Relaxed surfaces of LaPdIn2 (Cmcm)

Miller indices refer to the conventional cell with roughly a = 4.6 Å, b = 10.6 Å, c = 7.4 Å. A slab's termination, or an adsorbate's site, needn't be the most stable one. Unless it was free, the lattice is the bulk crystal's, which may come from another functional.

A (010) slab (12 In, 6 La and 6 Pd atoms), relaxed in LDA:
24
Lattice="4.6055 0 0 0 7.3589 0 0 0 29.8022" pbc="T T F"
La 0 5.519 8.023
In 2.303 0.393 8.447
In 2.303 3.286 8.447
Pd 0 1.84 9.163
Pd 2.303 5.519 10.209
In 0 4.02 10.827
In 0 7.018 10.827
La 2.303 1.84 11.504
La 2.303 5.519 13.072
In 0 0.374 13.73
In 0 3.305 13.73
Pd 2.303 1.84 14.438
Pd 0 5.519 15.364
In 2.303 4.054 16.072
In 2.303 6.985 16.072
La 0 1.84 16.73
La 0 5.519 18.298
In 2.303 0.34 18.975
In 2.303 3.339 18.975
Pd 0 1.84 19.594
Pd 2.303 5.519 20.639
In 0 4.073 21.355
In 0 6.966 21.355
La 2.303 1.84 21.779

A (112) slab (16 In, 8 La and 8 Pd atoms), relaxed in LDA:
32
Lattice="5.7463 0 0 -2.055 11.197 0 0 0 25.2903" pbc="T T F"
In 3.212 0.907 7.705
La -0.656 3.691 8.248
In -0.383 7.03 8.251
Pd -0.015 9.742 8.276
In 2.405 5.541 8.455
La 2.649 8.897 8.579
In 0.384 0.586 9.109
Pd 1.997 2.918 9.115
Pd 3.708 6.645 10.663
In -0.5 8.909 10.75
La 3.166 0.621 11.002
In 3.528 3.917 11.155
La 0.726 5.742 11.326
In 0.407 2.507 11.368
In 2.258 8.619 11.924
Pd -1.927 10.966 11.872
Pd 1.927 3.543 13.418
In 3.488 5.89 13.367
In 1.648 0.806 13.922
La -0.726 8.767 13.964
In 2.218 10.592 14.135
La 4.635 2.692 14.288
In 0.5 5.6 14.541
Pd 2.038 7.865 14.627
Pd 0.058 0.394 16.175
In 1.671 2.726 16.182
La 3.097 5.612 16.711
In 3.342 8.968 16.835
Pd 0.015 4.767 17.014
In 0.383 7.479 17.039
La 0.656 10.818 17.042
In 4.59 2.405 17.585

A (021) slab (12 In, 6 La and 6 Pd atoms), relaxed in LDA:
24
Lattice="4.6055 0 0 2.3028 9.0482 0 0 0 27.6715" pbc="T T F"
La 4.602 1.58 8.09
In 4.603 8.278 8.39
In 2.301 4.068 8.672
Pd 2.301 6.863 8.982
In 4.603 5.767 9.994
Pd 4.605 3.067 10.37
In 2.301 1.471 10.55
La 2.302 8.261 11.271
La 2.301 4.376 12.075
In 4.605 2.079 12.916
In 4.605 6.786 13.066
Pd 2.303 0.499 13.187
Pd 2.302 5.91 14.484
In 2.303 8.671 14.605
In 4.606 4.33 14.755
La 2.304 2.033 15.597
La 4.606 7.196 16.401
In 2.304 4.939 17.121
Pd 4.607 3.342 17.302
In 4.608 0.642 17.678
Pd 4.608 8.594 18.69
In 2.305 2.341 18.999
In 2.305 7.179 19.281
La 4.609 4.829 19.581

A (130) slab (16 In, 8 La and 8 Pd atoms), relaxed in LDA:
32
Lattice="7.3589 0 0 0 8.6857 0 0 0 26.1742" pbc="T T F"
Pd 5.519 7.412 8.341
La 5.519 4.028 8.439
In 3.928 0.919 8.659
In 7.11 0.919 8.659
In 0.456 6.321 9.012
In 3.223 6.321 9.012
La 1.84 3.221 9.592
Pd 1.84 8.536 10.057
Pd 5.519 2.42 10.71
La 5.519 7.757 11.041
In 4.032 4.658 11.486
In 7.006 4.658 11.486
In 0.364 1.335 11.901
In 3.315 1.335 11.901
La 1.84 6.854 12.349
Pd 1.84 3.556 12.746
Pd 5.519 6.074 13.428
La 5.519 2.776 13.825
In 4.044 8.295 14.274
In 6.995 8.295 14.274
In 0.353 4.972 14.688
In 3.327 4.972 14.688
La 1.84 1.873 15.133
Pd 1.84 7.21 15.464
Pd 5.519 1.093 16.117
La 5.519 6.409 16.582
In 4.136 3.309 17.162
In 6.903 3.309 17.162
In 0.249 0.025 17.515
In 3.431 0.025 17.515
La 1.84 5.602 17.735
Pd 1.84 2.218 17.833

A (170) slab (32 In, 16 La and 16 Pd atoms), relaxed in LDA:
64
Lattice="7.3589 0 0 0 16.9574 0 0 0 27.2768" pbc="T T F"
In 3.966 1.781 8.009
In 7.072 1.781 8.009
La 1.84 4.172 8.285
Pd 5.519 16.536 8.36
La 5.519 13.479 9.332
In 0.473 15.755 9.315
In 3.206 15.755 9.315
Pd 5.519 3.784 9.401
In 4.078 6.204 9.361
In 6.96 6.204 9.361
Pd 1.84 1.231 9.618
La 1.84 8.492 9.566
In 4.066 10.562 10.602
In 6.972 10.562 10.602
Pd 5.519 8.177 10.722
La 5.519 0.754 10.842
La 1.84 12.93 10.777
In 0.348 3.188 10.93
In 3.332 3.188 10.93
Pd 1.84 5.568 10.986
Pd 5.519 12.538 12.017
Pd 1.84 9.955 12.245
In 4.038 14.896 12.151
In 7 14.896 12.151
La 1.84 0.322 12.296
La 5.519 5.135 12.259
In 0.347 7.566 12.253
In 3.333 7.566 12.253
La 5.519 9.561 13.56
In 0.353 11.953 13.562
In 3.326 11.953 13.562
Pd 5.519 16.862 13.582
In 4.033 2.29 13.715
In 7.006 2.29 13.715
La 1.84 4.682 13.717
Pd 1.84 14.338 13.695
Pd 5.519 4.288 15.032
In 4.026 6.677 15.024
In 7.012 6.677 15.024
La 1.84 9.108 15.018
La 5.519 13.921 14.981
In 0.359 16.304 15.125
In 3.32 16.304 15.125
Pd 1.84 1.704 15.259
Pd 5.519 8.675 16.291
In 4.027 11.055 16.347
In 7.011 11.055 16.347
La 1.84 13.489 16.435
La 5.519 1.313 16.5
Pd 1.84 6.065 16.555
In 0.387 3.68 16.675
In 3.293 3.68 16.675
La 5.519 5.751 17.711
Pd 5.519 13.012 17.659
La 1.84 0.764 17.945
In 0.399 8.039 17.916
In 3.281 8.039 17.916
Pd 1.84 10.459 17.875
In 4.153 15.446 17.962
In 6.886 15.446 17.962
Pd 1.84 14.664 18.917
La 5.519 10.071 18.992
In 0.287 12.462 19.268
In 3.393 12.462 19.268
